Relaxed surfaces of Ti6GaC (R-3)

Miller indices refer to the conventional cell with roughly a = 7.8 Å, c = 7.1 Å. A slab's termination, or an adsorbate's site, needn't be the most stable one. Unless it was free, the lattice is the bulk crystal's, which may come from another functional.

A (3-2-12) slab with Cl added as an adsorbate (5 C, 1 Cl, 5 Ga and 30 Ti atoms, net moment 3.2 μB), relaxed in r2SCAN with the first 22 atoms held:
41
Lattice="6.518 0 0 -1.4147 9.2075 0 0 0 23.2732" pbc="T T F"
C 5.781 4.615 6.013
Ti 5.303 2.594 6.209
Ti 2.648 7.852 6.282
Ti 2.449 1.342 6.362
Ti 1.184 4 6.407
Ti -0.246 6.593 6.404
Ti 3.842 5.147 6.471
Ga 5.105 9.182 6.478
Ti 4.506 0.724 8.163
Ti 0.658 8.461 8.225
Ti 5.796 4.441 8.284
Ga 1.827 5.918 8.29
Ti 4.33 7.298 8.294
C 2.507 1.285 8.383
Ti 0.507 1.893 8.411
Ti 3.122 3.276 8.385
Ti 1.105 4.071 10.345
Ti 3.903 5.177 10.261
Ti -0.117 6.659 10.272
Ti 2.584 1.11 10.428
Ga 5.103 2.59 10.387
C 4.396 7.194 10.387
Ti 6.301 0.009 10.525
Ti 2.392 7.731 10.502
Ti 0.594 1.893 12.411
Ti 3.174 3.297 12.352
C 1.175 3.903 12.387
Ti 4.386 0.727 12.498
Ti 4.486 7.098 12.498
Ga 0.444 8.485 12.452
Ti 5.689 4.446 12.585
Ti 1.593 5.942 12.568
Ga 3.663 5.212 14.292
Ti 6.348 0.031 14.357
Ti 2.518 1.212 14.416
Ti 1.229 3.846 14.412
Ti 2.506 7.789 14.427
Ti -0.41 6.429 14.534
Ti 4.903 2.62 14.554
C 4.453 0.6 14.752
Cl 0.277 8.417 15.961

A (3-2-12) slab with Cl added as an adsorbate (5 C, 1 Cl, 5 Ga and 30 Ti atoms, net moment 4 μB), relaxed in r2SCAN with the first 22 atoms held:
41
Lattice="6.518 0 0 -1.4147 9.2075 0 0 0 23.2732" pbc="T T F"
C 5.781 4.615 6.013
Ti 5.303 2.594 6.209
Ti 2.648 7.852 6.282
Ti 2.449 1.342 6.362
Ti 1.184 4 6.407
Ti -0.246 6.593 6.404
Ti 3.842 5.147 6.471
Ga 5.105 9.182 6.478
Ti 4.506 0.724 8.163
Ti 0.658 8.461 8.225
Ti 5.796 4.441 8.284
Ga 1.827 5.918 8.29
Ti 4.33 7.298 8.294
C 2.507 1.285 8.383
Ti 0.507 1.893 8.411
Ti 3.122 3.276 8.385
Ti 1.105 4.071 10.345
Ti 3.903 5.177 10.261
Ti -0.117 6.659 10.272
Ti 2.584 1.11 10.428
Ga 5.103 2.59 10.387
C 4.396 7.194 10.387
Ti 6.299 0.006 10.503
Ti 2.392 7.73 10.52
Ti 0.61 1.875 12.316
Ti 3.162 3.295 12.356
C 1.164 3.893 12.4
Ti 4.429 0.781 12.496
Ti 1.591 5.929 12.549
Ti 4.456 7.083 12.481
Ga 0.434 8.494 12.494
Ti 5.68 4.422 12.608
Ti 6.354 0.068 14.308
Ga 3.662 5.2 14.297
Ti 2.47 1.195 14.402
Ti 1.205 3.836 14.428
Ti 2.514 7.81 14.365
Ti -0.405 6.547 14.492
Ti 4.86 2.612 14.615
C 4.373 0.564 14.725
Cl 0.616 1.984 16.046

A (11-20) slab (3 C, 3 Ga and 18 Ti atoms, net moment 3 μB), relaxed in r2SCAN:
24
Lattice="5.0845 0 0 -1.8135 6.2606 0 0 0 25.7947" pbc="T T F"
Ti 0.478 2.156 7.575
Ti 3.346 3.778 8.002
Ti 0.707 4.968 8.574
C 1.621 3.124 8.895
Ga 0.006 0.02 9.109
Ti 2.62 1.364 9.432
Ti 0.038 2.647 10.257
Ti 2.593 3.928 10.635
Ti -0.2 5.424 11.232
Ti 4.154 0.512 11.712
Ti 1.616 1.82 12.494
C 2.542 0 12.897
Ga -0.907 3.13 12.897
Ti 1.655 4.441 13.301
Ti -0.883 5.749 14.083
Ti 3.471 0.836 14.563
Ti 0.678 2.332 15.16
Ti 3.233 3.613 15.538
Ti 0.651 4.897 16.363
Ga 3.265 6.24 16.686
C 1.65 3.136 16.899
Ti 2.564 1.293 17.221
Ti -0.075 2.483 17.793
Ti 2.793 4.104 18.22

A (10-11) slab (3 C, 3 Ga and 18 Ti atoms, net moment 3.3 μB), relaxed in r2SCAN with the first 8 atoms held:
24
Lattice="5.0845 0 0 -0.9068 5.003 0 0 0 28.5568" pbc="T T F"
Ti 0.646 2.746 12.234
Ti 2.586 0.531 12.71
Ti 3.209 3.25 13.47
C 1.636 1.959 13.881
Ti 0.062 0.667 14.292
Ti 0.685 3.386 15.053
Ti 2.625 1.172 15.528
Ga 3.271 3.917 16.323
Ti 1.427 4.007 7.517
Ti 3.664 1.626 7.838
C 2.55 2.994 8.872
Ti 4.195 4.226 8.877
Ti 1.032 1.685 9.408
Ti 1.662 4.419 10.2
Ti 3.561 2.18 10.589
Ga -0.887 4.999 11.502
Ti -0.231 1.664 17.115
Ti 0.72 4.466 17.637
Ti 2.328 2.165 18.283
C 0.707 0.949 18.846
Ti 3.214 4.734 19.04
Ti -0.253 2.417 19.94
Ti 1.701 0.32 20.503
Ga 2.23 3.026 20.832

A (12-32) slab (5 C, 5 Ga and 30 Ti atoms, net moment 13.7 μB), relaxed in r2SCAN:
40
Lattice="6.518 0 0 1.4147 9.2075 0 0 0 24.4321" pbc="T T F"
Ti 3.998 3.32 7.533
Ti 6.011 1.219 7.71
C 4.023 1.278 7.901
Ti 2.54 7.65 7.947
Ti 6.694 3.901 8.253
Ga 4.767 5.936 8.252
Ti 2.085 1.296 8.641
Ti 5.513 8.611 8.791
Ti 2.723 4.501 9.603
Ti 7.194 6.574 9.583
Ti 4.402 2.054 9.953
C 0.723 4.575 10.117
Ga 1.433 9.19 10.148
Ti 3.53 7.193 10.304
Ti 5.251 4.619 10.725
Ti 0.753 2.616 10.782
Ti 2.544 0.66 11.526
Ti 5.967 7.846 11.69
Ti 1.162 5.327 12.022
Ga 3.259 3.309 12.216
C 3.966 7.912 12.216
Ti 5.356 1.29 12.41
Ti 1.966 7.978 12.742
Ti 3.974 5.957 12.906
Ti 1.267 1.998 13.707
Ti 5.765 4.001 13.65
Ti 4.402 8.631 14.128
C 5.794 2.042 14.316
Ga 6.5 6.634 14.284
Ti 2.116 4.563 14.479
Ti 5.842 0.043 14.849
Ti 3.795 2.116 14.829
Ti 2.42 7.213 15.642
Ti 4.433 5.321 15.792
Ga 1.751 0.681 16.18
Ti 6.342 2.716 16.179
C 2.495 5.339 16.531
Ti 5.393 8.175 16.486
Ti 7.025 5.398 16.722
Ti 2.52 3.298 16.899

A (01-12) slab (4 C, 4 Ga and 24 Ti atoms, net moment 8.2 μB), relaxed in r2SCAN with the first 13 atoms held:
32
Lattice="5.0845 0 0 0 7.8055 0 0 0 26.6903" pbc="T T F"
C 3.449 0 11.273
Ga 0.907 3.903 11.273
Ti 5.023 1.264 11.761
Ti 4.439 6.161 12.066
Ti 3.493 3.522 12.597
Ti 2.498 0.38 13.08
Ti 1.552 5.547 13.611
Ti 0.968 2.638 13.916
Ga 0 0 14.403
C 2.542 3.903 14.403
Ti 4.116 5.167 14.891
Ti 3.532 2.258 15.196
Ti 2.586 7.425 15.727
Ti 3.314 5.587 7.523
Ti 2.88 2.518 7.771
C 4.409 3.877 7.994
Ga 1.685 7.796 8.283
Ti 0.868 5.051 8.69
Ti 0.19 2.314 9.062
Ti 4.28 7.428 9.392
Ti 3.382 4.267 9.923
Ti 2.46 1.676 10.491
Ti 1.878 6.518 10.803
Ti 1.61 4.282 16.247
Ti 0.64 1.638 16.761
Ti 0.093 6.552 17.065
Ga 4.098 3.907 17.444
C 1.7 7.788 17.576
Ti 3.205 1.374 18.005
Ti 2.729 6.163 18.271
Ti 1.351 3.541 18.751
Ti 0.671 0.444 19.197

A (4-2-23) slab (7 C, 7 Ga and 42 Ti atoms, net moment 8.3 μB), relaxed in r2SCAN with the first 21 atoms held:
56
Lattice="6.518 0 0 1.8443 12.686 0 0 0 24.9706" pbc="T T F"
Ti 4.552 7.635 10.627
C 2.552 8.144 10.86
Ti 7.07 8.653 11.092
Ti 3.038 10.113 11.308
Ti 5.841 11.213 11.364
Ga 0 0 11.611
Ti 2.521 1.473 11.857
Ti 5.325 2.573 11.914
Ti 1.293 4.033 12.129
C 5.811 4.542 12.362
Ti 3.811 5.051 12.595
Ti 6.297 6.511 12.81
Ti 2.582 7.611 12.867
Ga 5.103 9.084 13.113
Ti 7.624 10.557 13.36
Ti 3.91 11.657 13.416
Ti 4.552 0.431 13.632
C 2.552 0.94 13.864
Ti 0.552 1.449 14.097
Ti 3.038 2.909 14.312
Ti 5.841 4.009 14.369
Ti 5.703 12.398 7.437
Ti 0.209 0.738 7.512
C 0.658 2.733 7.67
Ti 2.586 2.044 7.968
Ti 5.24 3.14 8.22
Ti 1.202 4.589 8.345
Ti 4.106 5.853 8.416
Ga 6.586 7.126 8.825
Ti 2.51 8.575 8.892
Ti 5.402 9.649 8.938
Ti 7.783 11.177 9.33
C 5.766 11.667 9.308
Ti 3.783 12.251 9.588
Ti 4.505 0.975 9.803
Ti 0.688 2.137 9.868
Ga 3.257 3.617 10.12
Ti 5.761 5.02 10.329
Ti 2.131 6.15 10.419
Ga 1.836 5.456 14.607
Ti 4.408 6.911 14.849
Ti 7.089 8.12 14.946
Ti 3.163 9.423 15.121
C 7.718 10.122 15.37
Ti 5.687 10.62 15.44
Ti 2.641 0.571 15.891
Ga 5.067 1.94 15.928
Ti 8.152 12.111 15.876
Ti 1.007 3.23 16.302
Ti 3.893 4.483 16.382
Ti 6.358 5.906 16.493
Ti 2.49 7.029 16.766
C 4.421 6.351 17.055
Ti 4.94 8.35 17.185
Ga 3.736 10.963 17.216
Ti 7.814 9.546 17.298

A (01-11) slab (7 C, 7 Ga and 42 Ti atoms, net moment 5.1 μB), relaxed in r2SCAN with the first 21 atoms held:
56
Lattice="7.8055 0 0 -3.9028 9.777 0 0 0 25.7155" pbc="T T F"
C 0 2.265 11.04
Ti -1.264 3.912 10.998
Ti 1.264 0.618 11.082
Ti -0.38 6.76 11.428
Ti 1.645 3.457 11.474
Ga 0 9.634 11.854
Ti 2.258 6.034 12.234
Ti 4.283 2.731 12.28
Ti 2.638 8.872 12.626
Ti 5.167 5.578 12.71
C 3.903 7.225 12.668
Ti -0.38 1.943 13.056
Ti -2.258 8.417 13.102
Ga 0 4.817 13.482
Ti 2.258 1.217 13.862
Ti 0.38 7.691 13.908
Ti 5.167 0.761 14.338
C 3.903 2.408 14.296
Ti 2.638 4.056 14.254
Ti 5.547 3.6 14.73
Ti 3.522 6.903 14.684
Ti 2.243 0.903 7.481
Ti 0.564 7.323 7.533
C 3.914 2.101 7.605
Ti 2.745 3.778 7.842
Ti 5.192 0.475 7.893
Ti 3.519 6.788 8.21
Ti 5.414 3.217 8.459
Ga 3.867 9.518 8.727
Ti 0.409 2.501 9.021
Ti -1.706 5.858 9.127
Ti -1.25 8.744 9.337
C -0.047 7.051 9.384
Ti 1.303 5.463 9.508
Ti 3.514 1.766 9.775
Ti 1.619 8.268 9.851
Ga 3.88 4.682 10.248
Ti 6.124 1.087 10.614
Ti 4.275 7.521 10.632
Ga -3.9 9.774 15.107
Ti -1.627 6.171 15.496
Ti 0.371 2.901 15.565
Ti -1.341 8.95 15.801
C 0.047 7.366 15.902
Ti 1.257 5.689 16.015
Ti 3.442 2.281 16.322
Ti 1.698 8.56 16.286
Ga 3.936 4.957 16.629
Ti 6.263 1.453 16.958
Ti 4.294 7.652 17.116
Ti 1.223 0.887 17.473
Ti -1.297 4.189 17.456
C -0.006 2.56 17.742
Ti -0.511 7.194 17.801
Ga 3.943 0.24 17.873
Ti 1.622 3.789 17.896

A (5-3-22) slab (8 C, 8 Ga and 48 Ti atoms, net moment 8.5 μB), relaxed in r2SCAN:
64
Lattice="9.3155 0 0 -4.5606 9.3921 0 0 0 25.8322" pbc="T T F"
Ti -0.728 3.811 7.477
Ti 2.071 4.4 7.756
C 2.878 6.271 7.752
Ti 4.772 5.447 7.976
Ti 0.959 6.959 8.073
Ga -1.824 6.16 8.175
Ti -2.78 8.766 8.535
Ti 3.698 7.99 8.566
Ti 4.684 0.531 8.868
Ti 7.511 1.29 9.109
Ti 1.05 2.241 9.267
C -0.859 3.11 9.322
Ga 3.811 3.139 9.44
Ti 6.505 3.89 9.488
Ti 0.029 4.947 9.898
Ti 2.703 5.817 9.969
Ti 5.75 6.812 10.183
Ti -0.762 7.605 10.216
Ti 1.979 8.536 10.642
Ga 0.003 0.004 10.768
C 4.656 0.01 10.819
Ti 2.719 0.776 10.859
Ti 5.494 1.851 11.317
Ti -1.072 2.673 11.383
Ti 2.037 3.621 11.593
Ti 4.808 4.471 11.741
Ti -1.755 5.462 12.147
Ga 0.988 6.293 12.23
C 5.65 6.296 12.201
Ti 3.732 7.107 12.285
Ti -2.829 8.108 12.768
Ti -0.081 8.928 12.827
Ti 7.611 0.532 13.005
Ti 1.044 1.352 13.064
Ti 3.798 2.353 13.547
C 1.881 3.164 13.632
Ga 6.542 3.166 13.602
Ti -0.03 3.997 13.685
Ti 2.723 4.989 14.091
Ti 5.493 5.839 14.239
Ti -0.713 6.787 14.45
Ti 2.036 7.609 14.515
C 7.435 0.058 15.014
Ti 4.811 8.683 14.973
Ga 2.773 0.064 15.064
Ti 5.551 0.924 15.19
Ti 8.292 1.855 15.616
Ti 1.78 2.647 15.649
Ti 4.828 3.643 15.863
Ti -1.814 4.513 15.935
Ti 1.026 5.57 16.344
Ga 3.719 6.321 16.393
C -0.927 6.35 16.511
Ti -2.835 7.218 16.565
Ti 0.019 8.17 16.723
Ti 2.846 8.928 16.964
Ti 0.995 0.694 17.297
Ti 3.832 1.47 17.266
Ga 0.039 3.3 17.657
Ti 6.571 2.501 17.76
Ti 2.758 4.013 17.856
C 4.652 3.189 18.08
Ti 5.459 5.06 18.076
Ti -1.057 5.648 18.355

A (40-41) slab (7 C, 7 Ga and 42 Ti atoms, net moment 7.4 μB), relaxed in r2SCAN with the first 21 atoms held:
56
Lattice="7.8055 0 0 3.9028 9.684 0 0 0 25.9685" pbc="T T F"
Ti 7.425 0.674 10.917
Ti 1.264 3.051 10.874
Ti 9.45 8.053 11.404
Ti 6.161 3.204 11.514
Ga 7.806 5.628 11.459
Ti 4.283 0.899 12
Ti 6.541 8.206 12.044
C 7.806 2.194 12.281
Ti 5.167 5.865 12.517
Ti 3.522 3.488 12.561
Ti 1.645 1.183 13.047
Ga 3.903 8.443 13.102
Ti 10.064 6.018 13.158
Ti 8.186 3.713 13.644
Ti 6.541 1.336 13.688
C 3.903 5.008 13.924
Ti 7.425 6.302 14.205
Ti 9.07 8.679 14.161
Ga 3.903 1.573 14.746
Ti 5.547 3.997 14.691
Ti 6.161 8.832 14.801
Ti 2.059 1.68 7.835
Ti 5.235 7.307 7.782
Ti 2.845 4.364 8.115
C 8.826 3.32 8.304
Ga 3.867 9.594 8.287
Ti 10.089 7.347 8.359
Ti 7.027 2.464 8.796
Ti 8.089 5.131 8.773
C 3.896 6.161 8.777
Ti 5.074 0.299 9.179
Ti 7.24 7.492 9.533
Ti 5.48 5.237 9.768
Ga 3.999 2.744 9.863
Ti 2.202 0.383 10.02
Ti 2.609 5.529 10.427
Ti 4.28 7.698 10.386
C 7.846 9.097 10.62
Ti 4.347 6.514 15.275
Ti 2.706 4.13 15.392
C 7.807 7.805 15.594
Ti 11.346 9.112 15.794
Ti 1.307 1.784 15.946
Ti 9.498 6.851 16.334
Ti 6.167 1.939 16.412
Ga 7.821 4.407 16.388
Ti 8.212 9.471 16.733
Ti 6.654 6.961 17.052
C 7.73 0.883 17.322
Ti 5.111 4.625 17.414
Ti 3.657 2.263 17.541
Ga 3.97 7.172 17.92
Ti 2.397 4.785 17.963
Ti 5.455 9.49 17.969
Ti 8.297 2.507 18.382
Ti 10.285 9.421 18.366

A (31-42) slab (7 C, 7 Ga and 42 Ti atoms, net moment 16 μB), relaxed in r2SCAN with the first 20 atoms held:
56
Lattice="5.0845 0 0 -1.4575 14.7549 0 0 0 25.9667" pbc="T T F"
Ti 1.875 6.531 10.987
Ti -0.685 8.118 11.039
Ti 4.439 5.243 11.342
Ti 1.552 3.607 11.638
Ti 1.591 0.733 11.94
Ti 4.116 2.32 11.993
C 3.449 6.786 12.318
Ga 2.72 14.163 12.318
Ti 2.782 11.252 12.643
Ti 0.222 12.839 12.695
Ti 0.261 9.964 12.998
Ti 2.459 8.328 13.294
Ti 2.498 5.454 13.596
Ti -0.062 7.041 13.649
Ga 0 4.129 13.974
C -0.729 11.507 13.974
Ti 0.062 1.218 14.299
Ti 2.586 2.805 14.351
Ti 1.168 14.685 14.654
Ti 3.366 13.049 14.95
Ga 3.36 14.728 7.623
Ti 0.779 13.721 7.718
Ti 3.392 12.1 7.923
Ti 1.358 7.272 8.444
Ti 0.576 10.11 8.352
C -0.369 8.186 8.541
Ti 3.072 9.212 8.468
Ti 3.868 6.302 8.839
C 0.136 12.127 8.852
Ga 0.999 4.636 9.058
Ti 0.945 1.844 9.306
Ti 3.497 3.428 9.369
Ti 3.403 0.381 9.822
Ti -0.834 13.637 10.1
Ti -0.911 10.913 10.344
Ti 1.678 12.253 10.302
C 2.549 2.075 10.61
Ga 1.777 9.45 10.781
Ti 3.43 10.188 15.321
Ti 0.826 11.777 15.343
Ga 0.927 8.848 15.599
C 1.638 1.472 15.662
Ti 0.993 5.944 15.964
Ti 3.557 7.493 16.073
Ti 3.542 4.694 16.235
Ti 0.625 3.071 16.472
Ti 0.589 0.147 16.864
Ti 3.132 1.723 17.032
Ga 1.715 13.585 17.273
C 2.544 6.121 17.409
Ti -0.878 12.187 17.544
Ti 1.839 10.729 17.583
Ti -0.651 9.384 17.872
Ti 1.738 7.847 18.129
Ti 1.644 4.609 18.423
Ti 4.293 6.326 18.448

A (10-11) slab (6 C, 6 Ga and 36 Ti atoms, net moment 6.5 μB), relaxed in r2SCAN:
48
Lattice="5.0845 0 0 1.8135 10.0061 0 0 0 29.3513" pbc="T T F"
Ga 6.742 9.881 7.72
Ti 4.227 8.88 8.096
Ti 3.595 4.037 8.244
Ti 1.857 7.304 8.58
Ti 0.856 2.294 8.678
Ti 3.449 1.182 9.555
C 2.496 3.024 9.634
Ti 4.342 6.221 9.578
C 3.392 8.04 9.749
Ti 1.505 4.777 10.225
Ti 2.451 9.827 10.294
Ti 4.074 3.673 10.937
Ti 4.991 8.686 10.966
Ti 1.575 2.225 11.406
Ti 2.457 7.198 11.419
Ga 4.169 1.073 12.274
Ga 5.073 6.067 12.266
Ti 2.585 4.952 13.016
Ti 3.508 9.978 13.039
Ti 5.149 3.445 13.506
Ti 6.059 8.441 13.499
Ti 2.628 2.353 14.27
Ti 3.531 7.355 14.267
C 1.636 4.13 14.676
C 2.542 9.133 14.676
Ti 4.824 0.906 15.084
Ti 5.728 5.908 15.082
Ti 3.207 4.816 15.845
Ti 4.11 9.826 15.853
Ti 0.686 3.309 16.335
Ti 1.576 8.289 16.312
Ga 3.283 2.193 17.086
Ga 4.186 7.187 17.078
Ti 0.814 1.063 17.932
Ti 1.696 6.035 17.946
Ti 4.282 4.588 18.414
Ti 5.178 9.581 18.385
Ti 1.766 3.483 19.126
Ti 2.634 8.44 19.057
C 4.963 0.221 19.602
C 5.859 5.236 19.718
Ti 4.013 2.04 19.774
Ti 4.906 7.079 19.797
Ti 2.415 5.967 20.674
Ti 1.414 0.956 20.771
Ti 4.761 4.223 21.108
Ti 5.942 9.386 21.255
Ga 3.427 8.386 21.631
